Relaxed point defects in CdSnSbP (Cc)

Each is one defect in a periodic cell, named by the atoms that it adds and removes. Nearby atoms may have rearranged, and its site needn't be the most stable one. Unless it was free, the lattice is the bulk crystal's, which may come from another functional.

One P vacancy (Cd12P11Sb12Sn12, charge -3), relaxed in r2SCAN:
47
Lattice="-4.3574 -8.8512 6.0686 4.3574 -8.8512 -6.0686 8.9055 -4.4256 6.1692" pbc="T T T"
Sb 4.498 -9.86 -4.523
Sn 2.853 -5.334 -3.177
Sn 6.893 -9.777 -3.001
Cd 2.123 -10.181 -2.904
Sb 2.331 -7.691 -1.544
P 2.279 -12.295 -1.428
Sb 6.799 -12.129 -1.427
Cd 4.37 -11.993 0.049
Sn 4.669 -7.88 0.011
Sn 0.325 -3.402 -0.018
Sn 9.151 -12.211 0.163
Sn 0.569 -13.35 0.433
Sb 0.16 -10.412 1.175
P 0.222 -5.497 1.485
Sb 4.615 -5.475 1.512
P 9.006 -14.291 1.636
P 4.529 -9.889 1.574
Sb 4.508 -14.306 1.701
Sb 9.091 -9.875 1.711
Cd 1.844 -14.501 2.878
Sn 2.348 -9.782 2.976
Sn -1.803 -5.336 3.03
Cd 6.631 -10.162 3.053
Cd 2.276 -5.661 3.088
Sn 6.944 -5.376 3.102
Sn 6.93 -14.303 3.186
Cd 6.653 -18.754 3.267
Sb -1.879 -7.799 4.422
P 2.355 -16.541 4.53
Sb 2.452 -12.172 4.489
P -2.004 -12.206 4.55
P 2.41 -7.744 4.606
Sb 6.843 -7.748 4.622
P 6.777 -12.189 4.651
Sb 7.1 -16.514 4.94
Cd 8.984 -20.791 5.976
Cd 4.488 -16.436 6.04
Cd 0.099 -11.891 6.044
Cd 8.872 -12.063 6.147
Sn 4.716 -12.238 6.176
Sn 0.37 -7.756 6.151
Cd 4.48 -7.512 6.165
P 4.628 -14.342 7.646
Sb 4.681 -9.871 7.739
P 0.276 -9.84 7.652
Cd 6.81 -14.658 9.048
P 2.439 -12.155 10.686

One P vacancy (Cd12P11Sb12Sn12, charge -1), relaxed in r2SCAN:
47
Lattice="-4.3574 -8.8512 6.0686 4.3574 -8.8512 -6.0686 8.9055 -4.4256 6.1692" pbc="T T T"
Sb 4.491 -9.809 -4.55
Sn 2.97 -5.324 -3.1
Sn 6.847 -9.841 -2.996
P 2.307 -12.138 -1.592
Sb 6.777 -12.192 -1.459
Sb 2.316 -7.649 -1.517
P 6.748 -7.907 -1.341
Sn 0.389 -12.873 0.039
Cd 4.341 -11.91 -0.043
Sn 0.28 -3.37 -0.012
Sn 9.119 -12.208 0.135
Sn 4.609 -7.905 0.065
Sb 0.189 -10.224 1.335
Sb 4.596 -14.314 1.52
P 0.196 -5.464 1.464
Sb 4.598 -5.496 1.536
P 8.962 -14.322 1.562
P 4.584 -9.934 1.598
Sb 9.231 -9.955 1.8
Sn 2.446 -9.864 3.009
Sn -1.818 -5.293 2.988
Cd 6.61 -18.895 3.14
Sn 6.943 -14.281 3.14
Cd 6.7 -10.14 3.095
Cd 2.234 -5.72 3.059
Sn 6.939 -5.369 3.106
Cd 11.008 -14.447 3.153
Cd 2.605 -14.611 3.443
Sb -1.913 -7.725 4.405
P -2.083 -12.187 4.529
P 6.804 -12.211 4.638
P 2.368 -7.814 4.562
Sb 6.82 -7.736 4.615
Sb 6.899 -16.595 4.729
Sb 2.355 -12.13 4.678
Cd 8.993 -20.797 5.955
Cd -0.101 -11.931 6.108
Sn 0.33 -7.853 6.099
Cd 4.438 -7.558 6.111
Cd 4.503 -16.533 6.238
Sn 4.762 -12.268 6.166
Cd 8.883 -12.067 6.197
P 4.629 -14.336 7.648
P 0.2 -9.884 7.635
Sb 4.667 -9.911 7.697
Cd 6.77 -14.608 9.105
P 2.432 -12.158 10.696

One P vacancy (Cd12P11Sb12Sn12, charge -4, atomic moments summing to 0.5 μB), relaxed in r2SCAN:
47
Lattice="-4.3574 -8.8512 6.0686 4.3574 -8.8512 -6.0686 8.9055 -4.4256 6.1692" pbc="T T T"
Sb 4.516 -9.871 -4.539
Sn 2.903 -5.346 -3.229
Sn 6.903 -9.815 -3.007
Cd 2.149 -10.181 -2.903
Sb 2.312 -7.66 -1.576
P 2.231 -12.304 -1.432
Sb 6.799 -12.159 -1.425
Cd 0.099 -16.219 0.017
Cd 4.334 -11.989 0.02
Sn 4.652 -7.883 -0.012
Sn 0.355 -3.396 -0.021
Sn 9.166 -12.219 0.153
Sn 0.501 -13.314 0.511
Sb 0.174 -10.242 1.176
P 0.212 -5.479 1.489
Sb 4.618 -5.477 1.498
P 9.013 -14.292 1.638
P 4.517 -9.888 1.558
Sb 4.495 -14.304 1.683
Sb 9.1 -9.895 1.722
Cd 1.824 -14.644 2.829
Cd 6.62 -10.144 3.046
Sn 2.345 -9.767 2.97
Sn -1.809 -5.355 3.047
Cd 2.275 -5.681 3.072
Sn 6.944 -5.353 3.114
Sn 6.92 -14.3 3.175
Cd 6.671 -18.776 3.297
Sb 2.433 -12.213 4.419
P -1.992 -12.214 4.514
Sb -1.928 -7.811 4.459
P 2.378 -16.598 4.553
P 6.76 -12.177 4.631
P 2.417 -7.747 4.618
Sb 6.858 -7.738 4.624
Sb 7.11 -16.502 4.937
Cd 0.103 -11.892 6.011
Cd 4.513 -16.461 6.061
Sn 4.688 -12.254 6.141
Sn 0.355 -7.765 6.139
Cd 8.855 -12.039 6.165
Cd 4.491 -7.521 6.177
P 4.623 -14.343 7.643
P 0.296 -9.856 7.651
Sb 4.68 -9.897 7.73
Cd 6.832 -14.62 9.04
P 2.498 -12.162 10.739

One Sb vacancy (Cd12P12Sb11Sn12, charge +3), relaxed in r2SCAN:
47
Lattice="-4.3574 -8.8512 6.0686 4.3574 -8.8512 -6.0686 8.9055 -4.4256 6.1692" pbc="T T T"
Sb 4.56 -9.862 -4.517
Sn 2.384 -4.994 -3.295
Sn 6.928 -9.906 -2.993
P 2.398 -12.265 -1.506
Sb 6.825 -12.263 -1.515
Sn 0.301 -12.252 -0.069
Sn 9.165 -12.293 0.035
Cd 4.481 -12.004 -0.017
Sn 0.251 -3.393 0.021
Sn 5.192 -7.892 0.341
Sb 4.584 -14.356 1.538
P 0.152 -14.267 1.525
Sb 0.267 -9.938 1.511
P 0.196 -5.468 1.503
P 8.968 -14.278 1.612
P 4.603 -9.968 1.558
Sb 8.945 -9.925 1.55
Sb 4.607 -5.483 1.598
Cd 11.036 -14.939 2.88
Cd 2.229 -14.519 3.046
Cd -2.136 -10.15 3.019
Sn -1.866 -5.472 3.04
Cd 6.661 -19.056 3.06
Sn 6.908 -14.274 3.109
Sn 2.57 -9.818 3.128
Cd 2.211 -5.814 3.059
Sn 7.009 -5.408 3.145
Cd 6.639 -10.137 3.18
P 2.43 -16.643 4.511
Sb 6.853 -16.656 4.566
P -1.992 -12.206 4.635
Sb 2.45 -12.202 4.59
P 6.78 -12.231 4.61
Sb -1.998 -7.812 4.591
P 2.41 -7.793 4.631
Sb 6.817 -7.755 4.656
Cd 4.515 -16.298 6.076
Cd 0.131 -11.962 6.098
Sn 0.353 -7.879 6.129
Cd 8.88 -20.764 6.174
Sn 4.757 -12.261 6.175
Cd 4.449 -7.498 6.162
Cd 8.588 -12.002 6.351
P 0.244 -9.928 7.625
P 4.682 -14.322 7.674
Sb 4.686 -9.892 7.668
P 2.501 -12.208 10.7

One Sb vacancy (Cd12P12Sb11Sn12, charge -3), relaxed in r2SCAN:
47
Lattice="-4.3574 -8.8512 6.0686 4.3574 -8.8512 -6.0686 8.9055 -4.4256 6.1692" pbc="T T T"
Sb 4.57 -9.74 -4.505
Sn 6.933 -9.774 -2.927
Sn 2.246 -5.988 -2.429
P 2.409 -12.282 -1.529
Sb 6.817 -12.198 -1.484
P 2.288 -3.459 -1.534
Cd 0.43 -7.33 -0.464
Sn 4.352 -7.978 -0.249
Sn 0.316 -3.309 0.036
Cd 0.013 -16.122 0.088
Sn 9.153 -12.182 0.117
Cd 4.45 -11.954 0.058
Sn 0.401 -12.316 0.179
Sb 0.252 -9.681 1.318
Sb 4.664 -5.605 1.41
P 0.253 -5.469 1.396
Sb 4.543 -14.357 1.604
P 8.972 -14.292 1.592
P 4.603 -9.883 1.569
Sb 9.101 -9.897 1.73
P -0.128 -14.24 1.817
Cd 11.077 -14.875 2.929
Cd -2.053 -10.189 2.957
Cd 6.654 -10.242 3.038
Sn 2.519 -9.836 3.009
Cd 2.323 -5.695 2.975
Sn -1.758 -5.422 2.983
Cd 6.686 -18.969 3.137
Cd 2.078 -14.653 3.07
Sn 6.936 -5.395 3.079
Sn 6.918 -14.293 3.159
Sb 2.393 -12.188 4.572
Sb -2.011 -7.768 4.561
P 2.412 -7.768 4.561
Sb 6.884 -7.776 4.593
P 2.388 -16.643 4.694
Sb 6.926 -16.616 4.727
P 6.884 -12.243 4.656
Sn 4.783 -12.275 6.115
Cd -0.027 -11.989 6.101
Sn 0.364 -7.838 6.106
Cd 4.495 -7.53 6.088
Cd 4.486 -16.418 6.168
P 0.247 -9.903 7.628
P 4.684 -14.307 7.671
Sb 4.718 -9.915 7.664
P 2.507 -12.206 10.729

One Sb vacancy (Cd12P12Sb11Sn12, charge +1), relaxed in r2SCAN:
47
Lattice="-4.3574 -8.8512 6.0686 4.3574 -8.8512 -6.0686 8.9055 -4.4256 6.1692" pbc="T T T"
Sb 4.563 -9.882 -4.505
Sn 6.938 -9.825 -2.954
Sn 2.614 -5.648 -2.73
Sb 6.827 -12.199 -1.462
P 2.365 -12.28 -1.441
Sn 4.505 -7.683 -0.24
Cd -0.009 -16.345 0.012
Cd 4.465 -11.894 0.038
Sn 0.3 -3.402 -0.001
Sn 0.273 -12.319 0.052
Sn 9.176 -12.266 0.101
P 4.534 -9.742 1.403
Sb 4.649 -14.299 1.538
Sb 0.232 -9.922 1.505
P 0.207 -5.462 1.517
Sb 4.622 -5.455 1.507
P 0.17 -14.352 1.622
P 9 -14.33 1.608
Sb 9.198 -9.989 1.728
Cd 11.056 -14.939 2.94
Cd 6.639 -10.064 2.918
Cd 2.311 -14.625 3.048
Cd -2.156 -10.209 3.009
Sn 2.591 -9.808 3.047
Sn -1.871 -5.461 3.044
Cd 6.673 -19.019 3.1
Sn 6.957 -14.278 3.138
Cd 2.295 -5.725 3.051
Sn 6.968 -5.409 3.09
Sb 2.415 -12.191 4.549
P 6.776 -12.146 4.523
P 2.417 -16.653 4.637
P -1.981 -12.257 4.588
Sb -1.988 -7.823 4.572
P 2.424 -7.778 4.579
Sb 6.857 -7.773 4.594
Sb 6.839 -16.646 4.662
Sn 4.75 -12.263 6.118
Cd 0.071 -11.897 6.126
Sn 0.38 -7.825 6.108
Cd 4.485 -7.529 6.101
Cd 4.475 -16.404 6.208
Cd 8.58 -11.967 6.302
P 0.257 -9.852 7.642
P 4.677 -14.313 7.663
Sb 4.682 -9.908 7.653
P 2.49 -12.225 10.697

One Sb vacancy (Cd12P12Sb11Sn12, charge -1), relaxed in r2SCAN:
47
Lattice="-4.3574 -8.8512 6.0686 4.3574 -8.8512 -6.0686 8.9055 -4.4256 6.1692" pbc="T T T"
Sb 4.581 -9.836 -4.518
Sn 6.937 -9.777 -2.94
Sn 2.515 -5.758 -2.735
P 2.398 -12.215 -1.452
Sb 6.816 -12.189 -1.493
P 6.66 -7.782 -1.419
Sn 4.283 -8.001 -0.267
Sn 0.294 -12.306 0.027
Sn 0.327 -3.347 -0.027
Sn 9.152 -12.174 0.092
Cd 4.492 -11.929 0.099
Sb 4.633 -5.614 1.36
Sb 0.296 -9.93 1.535
P 0.239 -5.411 1.509
P 0.112 -14.277 1.596
Sb 4.617 -14.346 1.577
P 9.009 -14.265 1.589
P 4.676 -9.861 1.572
Sb 9.163 -9.857 1.655
Cd 11.076 -14.84 2.952
Cd 6.749 -10.157 3.033
Cd 2.374 -5.708 3.007
Sn -1.83 -5.402 3.045
Sn 6.903 -5.402 3.042
Cd 6.672 -18.995 3.107
Cd 2.213 -14.625 3.052
Sn 6.967 -14.292 3.134
Sn 2.668 -9.86 3.087
P -2.008 -12.241 4.517
Sb -1.971 -7.776 4.549
Sb 2.41 -12.202 4.605
P 6.833 -12.21 4.613
P 2.439 -7.774 4.569
Sb 6.876 -7.756 4.59
Sb 6.826 -16.624 4.679
Cd 4.37 -16.388 6.149
Sn 4.766 -12.261 6.142
Cd -0.001 -11.971 6.123
Sn 0.394 -7.846 6.106
Cd 4.508 -7.493 6.098
Cd 8.903 -20.71 6.169
Cd 8.682 -11.981 6.348
P 0.248 -9.894 7.624
P 4.664 -14.304 7.658
Sb 4.705 -9.88 7.666
Cd 6.751 -14.6 9.162
P 2.48 -12.22 10.684

One Sb vacancy (Cd12P12Sb11Sn12, charge -2, atomic moments summing to 0.5 μB), relaxed in r2SCAN:
47
Lattice="-4.3574 -8.8512 6.0686 4.3574 -8.8512 -6.0686 8.9055 -4.4256 6.1692" pbc="T T T"
Sb 4.546 -9.792 -4.443
Sn 6.951 -9.786 -2.923
Sn 2.215 -5.839 -2.501
Sb 6.812 -12.202 -1.475
P 2.37 -12.299 -1.441
Cd 0.346 -7.333 -0.39
Sn 4.36 -7.997 -0.271
Sn 0.313 -3.299 0.034
Cd -0.015 -16.221 0.088
Sn 9.157 -12.192 0.105
Cd 4.458 -11.952 0.089
Sn 0.301 -12.331 0.16
Sb 0.281 -9.736 1.342
Sb 4.657 -5.622 1.392
P 0.265 -5.441 1.433
Sb 4.569 -14.365 1.601
P 8.992 -14.293 1.592
P 4.619 -9.871 1.565
Sb 9.085 -9.87 1.662
P -0.08 -14.294 1.789
Cd 11.036 -14.898 2.999
Cd 6.672 -10.214 3.033
Cd -2.068 -10.149 2.952
Sn 2.56 -9.843 3.027
Cd 2.349 -5.695 2.99
Sn -1.78 -5.432 3.005
Cd 6.685 -18.995 3.109
Cd 2.125 -14.644 3.074
Sn 6.941 -14.285 3.143
Sn 6.934 -5.404 3.059
P -2.053 -12.237 4.535
Sb 2.417 -12.192 4.578
P 6.894 -12.227 4.634
Sb -2.007 -7.776 4.576
P 2.418 -7.771 4.558
Sb 6.89 -7.77 4.589
P 2.384 -16.643 4.677
Sb 6.883 -16.63 4.685
Cd 4.467 -16.376 6.15
Sn 4.801 -12.257 6.118
Cd 0.001 -12.002 6.109
Sn 0.376 -7.847 6.105
Cd 4.501 -7.518 6.078
P 0.25 -9.912 7.618
P 4.689 -14.29 7.661
Sb 4.723 -9.898 7.659
P 2.499 -12.218 10.707

One Cd vacancy (Cd11P12Sb12Sn12, charge -2), relaxed in r2SCAN:
47
Lattice="-4.3574 -8.8512 6.0686 4.3574 -8.8512 -6.0686 8.9055 -4.4256 6.1692" pbc="T T T"
Sb 4.657 -9.687 -4.862
Cd 2.336 -10.107 -3.196
Sn 6.84 -9.854 -3.051
Sn 2.564 -5.354 -3.089
P 2.348 -12.153 -1.56
Sb 2.387 -7.747 -1.584
Sb 6.806 -12.188 -1.48
Sn 0.324 -12.28 0.041
Sn 9.225 -12.288 0.01
Cd 4.4 -12.003 0.013
Sn 4.718 -7.868 0.009
Cd 0.037 -7.555 -0.017
Sn 0.289 -3.423 0.064
P 0.151 -14.453 1.352
P 4.581 -9.917 1.544
P 0.13 -5.504 1.55
Sb 4.619 -14.391 1.557
P 9.04 -14.323 1.56
Sb 0.132 -9.902 1.589
Sb 9.063 -9.944 1.576
Sb 4.598 -5.523 1.554
Cd 2.148 -14.587 2.976
Sn 6.985 -14.281 3.093
Cd 6.673 -10.175 3.076
Sn 2.524 -9.835 3.081
Cd 2.209 -5.736 3.069
Sn 6.944 -5.395 3.131
Cd 6.695 -19.142 3.174
Cd -2.232 -9.976 3.222
Sn -1.88 -5.52 3.192
P 2.417 -16.642 4.561
Sb 6.89 -16.645 4.609
P -2.038 -12.205 4.566
Sb 2.437 -12.219 4.578
P 6.839 -12.236 4.628
P 2.363 -7.804 4.618
Sb 6.855 -7.796 4.617
Sb -2.351 -7.743 4.993
Cd 4.498 -16.399 6.111
Cd 0.043 -11.966 6.093
Sn 0.268 -7.926 6.108
Cd 4.468 -7.572 6.132
Sn 4.784 -12.288 6.166
P 4.663 -14.342 7.681
P 0.27 -9.941 7.687
Sb 4.696 -9.934 7.708
P 2.665 -12.299 10.811

One Cd vacancy (Cd11P12Sb12Sn12, charge -1, atomic moments summing to 0.5 μB), relaxed in r2SCAN:
47
Lattice="-4.3574 -8.8512 6.0686 4.3574 -8.8512 -6.0686 8.9055 -4.4256 6.1692" pbc="T T T"
Sb 4.661 -9.684 -4.855
Cd 2.29 -10.09 -3.181
Sn 2.562 -5.364 -3.099
Sn 6.868 -9.832 -3.05
Sb 2.395 -7.744 -1.568
P 2.359 -12.158 -1.546
Sb 6.789 -12.192 -1.486
Sn 0.313 -12.273 0.042
Sn 9.22 -12.268 -0.006
Cd 4.404 -11.995 0.027
Sn 4.731 -7.87 0.013
Cd 0.034 -7.549 -0.009
Sn 0.286 -3.431 0.023
P 0.152 -14.454 1.349
P 9.028 -14.316 1.55
P 4.583 -9.914 1.549
Sb 4.599 -5.519 1.547
Sb 4.621 -14.387 1.561
Sb 0.134 -9.892 1.593
Sb 9.057 -9.94 1.582
P 0.131 -5.492 1.573
Cd 2.143 -14.583 2.974
Sn 6.984 -14.278 3.096
Cd 6.669 -10.191 3.07
Sn 2.526 -9.844 3.077
Cd 2.224 -5.741 3.07
Sn 6.941 -5.392 3.121
Cd 6.703 -19.141 3.185
Cd -2.231 -9.992 3.217
Sn -1.918 -5.5 3.169
P 2.427 -16.633 4.564
Sb 6.886 -16.646 4.612
P -2.026 -12.22 4.562
Sb 2.432 -12.224 4.574
P 6.847 -12.235 4.63
P 2.369 -7.814 4.619
Sb 6.845 -7.803 4.606
Sb -2.36 -7.786 5.021
Cd 4.501 -16.397 6.118
Sn 4.783 -12.302 6.147
Cd 0.047 -11.961 6.091
Sn 0.276 -7.921 6.113
Cd 4.465 -7.554 6.121
P 4.665 -14.343 7.684
P 0.288 -9.943 7.692
Sb 4.684 -9.946 7.69
P 2.687 -12.313 10.829

One Sn vacancy (Cd12P12Sb12Sn11, charge -4), loosely relaxed in r2SCAN:
47
Lattice="-4.3574 -8.8512 6.0686 4.3574 -8.8512 -6.0686 8.9055 -4.4256 6.1692" pbc="T T T"
Sb 4.486 -9.878 -4.487
Sn 6.874 -9.816 -2.978
Cd 2.103 -9.897 -2.838
Sb 2.424 -7.244 -1.968
P 2.352 -12.158 -1.553
P 2.273 -3.536 -1.632
Sb 6.81 -12.216 -1.49
Cd 0.217 -7.562 -0.23
Sn 4.519 -7.954 -0.12
Cd 4.419 -11.988 0.016
Sn 0.396 -3.326 -0.025
Cd 0.025 -16.263 0.09
Sn 0.375 -12.416 0.097
Sn 9.104 -12.185 0.195
Sb 0.209 -9.903 1.449
P 0.194 -5.465 1.426
Sb 4.649 -5.544 1.434
Sb 4.561 -14.37 1.602
P 8.993 -14.348 1.598
P 4.625 -9.924 1.566
P -0.068 -14.291 1.694
Sb 9.426 -10.041 1.963
Cd 2.077 -14.667 3.025
Cd 6.806 -10.15 2.959
Cd 2.28 -5.72 2.97
Sn -1.818 -5.362 3.002
Sn 6.948 -14.297 3.134
Cd -2.137 -10.236 3.092
Sn 2.543 -9.875 3.052
Sn 6.913 -5.404 3.128
Cd 6.653 -18.993 3.167
Sb -2.004 -7.739 4.528
Sb 2.398 -12.228 4.601
P 6.832 -12.215 4.616
P 2.406 -7.789 4.563
Sb 6.876 -7.783 4.634
P 2.428 -16.675 4.685
Sb 6.859 -16.624 4.738
Cd -0.118 -11.933 5.992
Sn 4.778 -12.345 6.146
Sn 0.347 -7.854 6.101
Cd 4.486 -7.558 6.115
Cd 4.46 -16.639 6.354
P 0.234 -9.917 7.625
P 4.646 -14.375 7.701
Sb 4.675 -9.957 7.672
P 2.458 -12.225 10.763

One Sn vacancy (Cd12P12Sb12Sn11, charge -3, atomic moments summing to 0.5 μB), loosely relaxed in r2SCAN:
47
Lattice="-4.3574 -8.8512 6.0686 4.3574 -8.8512 -6.0686 8.9055 -4.4256 6.1692" pbc="T T T"
Sb 4.522 -9.869 -4.513
Sn 6.888 -9.81 -2.969
Cd 2.124 -9.97 -2.948
Sb 2.313 -7.244 -1.98
P 2.316 -3.583 -1.561
P 2.361 -12.161 -1.549
Sb 6.807 -12.21 -1.492
Sn 4.526 -7.856 -0.123
Cd 4.426 -11.972 0.016
Sn 0.378 -3.375 0
Cd 0.025 -16.25 0.076
Sn 0.374 -12.411 0.083
Sn 9.1 -12.185 0.182
Sb 0.224 -9.916 1.448
P 4.6 -9.88 1.523
P 0.183 -5.486 1.464
Sb 4.656 -5.51 1.486
Sb 4.573 -14.359 1.592
P 8.981 -14.34 1.596
P -0.046 -14.283 1.685
Sb 9.41 -10.049 1.957
Cd 6.778 -10.149 2.929
Cd 2.103 -14.659 3.005
Cd 2.275 -5.725 2.993
Sn -1.843 -5.386 3.014
Sn 6.938 -14.299 3.14
Cd -2.123 -10.292 3.061
Sn 2.553 -9.863 3.055
Cd 6.651 -18.998 3.17
Sn 6.936 -5.405 3.15
Sb -2.004 -7.782 4.527
Sb 2.406 -12.231 4.588
P 6.805 -12.204 4.601
P 2.415 -7.788 4.574
Sb 6.885 -7.797 4.631
P 2.431 -16.656 4.679
Sb 6.861 -16.63 4.738
Cd 9.039 -11.97 5.973
Cd -0.063 -11.937 6.039
Sn 0.351 -7.85 6.1
Cd 4.5 -7.563 6.115
Sn 4.771 -12.339 6.15
Cd 4.468 -16.613 6.342
P 0.241 -9.901 7.634
P 4.658 -14.379 7.711
Sb 4.666 -9.954 7.676
P 2.462 -12.223 10.767

One interstitial P atom (Cd12P13Sb12Sn12, charge +1), relaxed in r2SCAN:
49
Lattice="-4.3574 -8.8512 6.0686 4.3574 -8.8512 -6.0686 8.9055 -4.4256 6.1692" pbc="T T T"
Sb 4.537 -9.853 -4.548
Cd 2.161 -10.047 -2.994
Sn 6.884 -9.854 -3.015
Sn 2.552 -5.533 -3.034
Sb 6.793 -12.201 -1.477
P 2.306 -12.075 -1.428
Sb 2.217 -7.76 -1.362
Cd 4.431 -11.92 0.028
Sn 0.296 -3.305 -0.044
Sn 0.254 -12.298 0.098
Sn 9.125 -12.278 0.102
Sn 4.665 -7.858 0.054
Sb 0.768 -9.729 1.265
P 0.221 -14.439 1.429
Sb 4.444 -5.446 1.463
Sb 4.633 -14.313 1.56
P 9.027 -14.323 1.615
P 4.696 -9.889 1.576
Sb 9.088 -9.926 1.608
P 0.16 -5.241 1.563
P -1.325 -8.631 2.122
Cd 2.243 -14.597 3.021
Cd 6.647 -19.013 3.143
Sn 6.978 -14.302 3.124
Cd 6.735 -10.194 3.094
Cd 2.195 -5.729 3.072
Sn 6.696 -5.442 3.103
Sn -1.88 -5.173 3.072
Sn 2.762 -9.838 3.222
Sb -1.742 -7.643 4.444
P 2.309 -16.66 4.538
P -1.983 -12.264 4.512
P 6.733 -12.262 4.611
Sb 2.45 -12.228 4.604
Sb 6.834 -7.801 4.609
P 2.525 -7.741 4.624
Sb 6.828 -16.626 4.682
Cd 8.935 -20.909 5.992
Cd 4.359 -16.504 6.032
Cd 0.076 -11.864 6.035
Cd 8.63 -11.569 6.141
Sn 4.76 -12.323 6.231
Sn 0.514 -7.832 6.16
Cd 4.548 -7.548 6.203
P 4.252 -14.44 7.544
P 0.252 -9.881 7.636
Sb 4.665 -9.935 7.724
Cd 6.193 -15.05 8.984
P 2.423 -12.254 10.674

One interstitial P atom (Cd12P13Sb12Sn12, charge +3), loosely relaxed in r2SCAN:
49
Lattice="-4.3574 -8.8512 6.0686 4.3574 -8.8512 -6.0686 8.9055 -4.4256 6.1692" pbc="T T T"
Sb 4.611 -9.997 -4.604
P 4.41 -12.239 -3.089
Sn 2.463 -5.438 -3.108
Sn 6.985 -9.784 -2.997
P 2.563 -12.297 -1.687
Sb 6.748 -12.17 -1.521
Sb 2.379 -7.746 -1.49
Sn 0.296 -3.438 -0.254
Sn 0.291 -12.186 0.011
Sn 4.745 -7.841 0.039
Sn 9.134 -12.305 0.108
Cd 4.444 -11.951 0.163
P 0.197 -14.28 1.497
Sb 4.6 -5.448 1.489
Sb 4.598 -14.351 1.595
P 8.971 -14.344 1.586
Sb 0.191 -9.86 1.602
P 4.57 -9.859 1.577
Sb 8.982 -9.92 1.577
P 0.101 -5.263 1.686
Cd 6.648 -19.028 3.124
Cd 2.207 -14.586 3.06
Cd 10.991 -14.48 3.115
Sn 6.944 -14.277 3.139
Cd 6.624 -10.24 3.073
Sn 2.556 -9.835 3.12
Cd 2.33 -5.819 3.054
Sn -2.103 -5.667 3.096
Sn 6.927 -5.436 3.055
P -1.932 -12.256 4.481
Sb 6.785 -7.812 4.528
P 2.423 -16.62 4.574
Sb 6.867 -16.643 4.637
Sb 2.42 -12.218 4.566
P 6.818 -12.224 4.649
P 2.417 -7.803 4.62
Sb -2.031 -7.968 4.671
Cd 8.78 -20.611 6.039
Cd 4.468 -16.399 6.117
Sn 4.749 -12.313 6.121
Cd 8.902 -12.001 6.135
Cd 0.073 -11.904 6.071
Sn 0.387 -7.837 6.138
Cd 4.491 -7.539 6.131
P 4.622 -14.347 7.628
Sb 4.58 -9.953 7.604
P 0.289 -9.889 7.619
Cd 6.636 -14.657 9.139
P 2.405 -12.267 10.668

One interstitial P atom (Cd12P13Sb12Sn12, charge -1), loosely relaxed in r2SCAN:
49
Lattice="-4.3574 -8.8512 6.0686 4.3574 -8.8512 -6.0686 8.9055 -4.4256 6.1692" pbc="T T T"
Sb 4.641 -9.8 -4.616
Cd 2.274 -10.101 -3.154
Sn 6.937 -10.003 -2.979
Sn 2.329 -5.885 -2.736
P 2.429 -12.145 -1.606
Sb 6.768 -12.345 -1.449
P 2.246 -3.657 -1.406
P 6.917 -8.128 -1.243
Sb 2.198 -8.116 -1.134
Sn 0.39 -11.677 -0.196
Sn 9.149 -12.312 0.05
Cd 4.385 -11.964 0.052
Sn 4.74 -7.944 0.087
Sn 0.238 -3.4 0.104
Sb 4.54 -14.395 1.54
Sb 4.66 -5.535 1.535
P 9.023 -14.336 1.585
P 4.575 -9.941 1.627
Sb 0.02 -9.466 1.569
P 0.154 -5.381 1.639
Sb 9.077 -10.016 1.661
P 0.069 -14.899 1.921
P 0.003 -12.717 2.013
Sn 2.436 -9.785 3
Cd 2.332 -15.146 3.132
Sn 6.927 -14.265 3.06
Cd 6.665 -10.203 3.095
Cd 2.291 -5.851 3.057
Sn 7.015 -5.502 3.096
Sn -1.952 -5.445 3.092
Sb 1.898 -12.384 3.94
Sb -1.964 -7.929 4.407
Sb 6.922 -16.636 4.55
P 6.678 -12.26 4.605
P 2.429 -7.86 4.656
Sb 6.838 -7.816 4.658
Cd 8.941 -20.744 5.948
Sn 4.435 -12.385 5.931
Cd 0.038 -12.005 6.03
Sn 0.313 -7.901 6.085
Cd 8.585 -11.633 6.15
Cd 4.487 -7.577 6.191
Cd 4.682 -16.437 6.258
Sb 4.733 -10.038 7.542
P 0.264 -9.971 7.6
P 4.708 -14.323 7.675
Cd 6.749 -15.103 9.079
Cd 2.391 -10.191 9.062
P 2.457 -12.253 10.622

One interstitial P atom (Cd12P13Sb12Sn12, charge -3), loosely relaxed in r2SCAN:
49
Lattice="-4.3574 -8.8512 6.0686 4.3574 -8.8512 -6.0686 8.9055 -4.4256 6.1692" pbc="T T T"
Sn 6.799 -9.798 -3.337
Sb 3.965 -8.979 -3.304
Sn 2.519 -5.21 -2.93
Sb 6.726 -12.193 -1.746
P 2.27 -12.431 -1.431
Sb 2.379 -7.561 -1.442
Sn 0.333 -2.248 -0.246
Cd 4.451 -11.962 -0.128
Sn 9.04 -12.327 -0.029
Sn 4.814 -7.771 0.023
Sn 0.273 -12.242 0.098
P 4.612 -9.913 1.442
Sb 0.295 -9.744 1.386
Sb 4.665 -14.369 1.489
P 9.004 -14.416 1.494
Sb 4.629 -5.406 1.528
P 0.2 -14.234 1.604
Sb 9.155 -9.976 1.558
P 0.122 -5.69 1.857
P 0.116 -3.51 1.934
Cd 11.097 -15.496 2.57
Cd 6.687 -10.198 2.921
Cd -2.023 -10.01 2.929
Sn 2.595 -9.905 3.01
Cd 2.319 -14.709 3.053
Sn 7.005 -14.359 3.061
Cd 2.354 -5.939 3.136
Sn 6.954 -5.447 3.086
Cd 6.875 -19.078 3.158
Sn -1.889 -5.826 3.416
Sb 2.465 -12.272 4.52
P 6.8 -12.236 4.517
P -1.942 -11.991 4.516
Sb 7.022 -7.861 4.498
P 2.512 -16.724 4.604
P 2.536 -7.971 4.646
Sb 6.863 -16.658 4.668
Sb -2.104 -8.083 5.022
Cd 0.113 -11.855 6.035
Cd 4.68 -7.642 6.035
Sn 4.786 -12.273 6.122
Cd 8.763 -11.734 6.067
Cd 4.478 -16.37 6.181
Sn 0.496 -7.973 6.188
Cd 8.625 -20.892 6.507
P 4.707 -14.288 7.672
P 0.5 -9.957 7.707
Sb 4.874 -9.972 7.738
P 2.501 -12.302 10.744
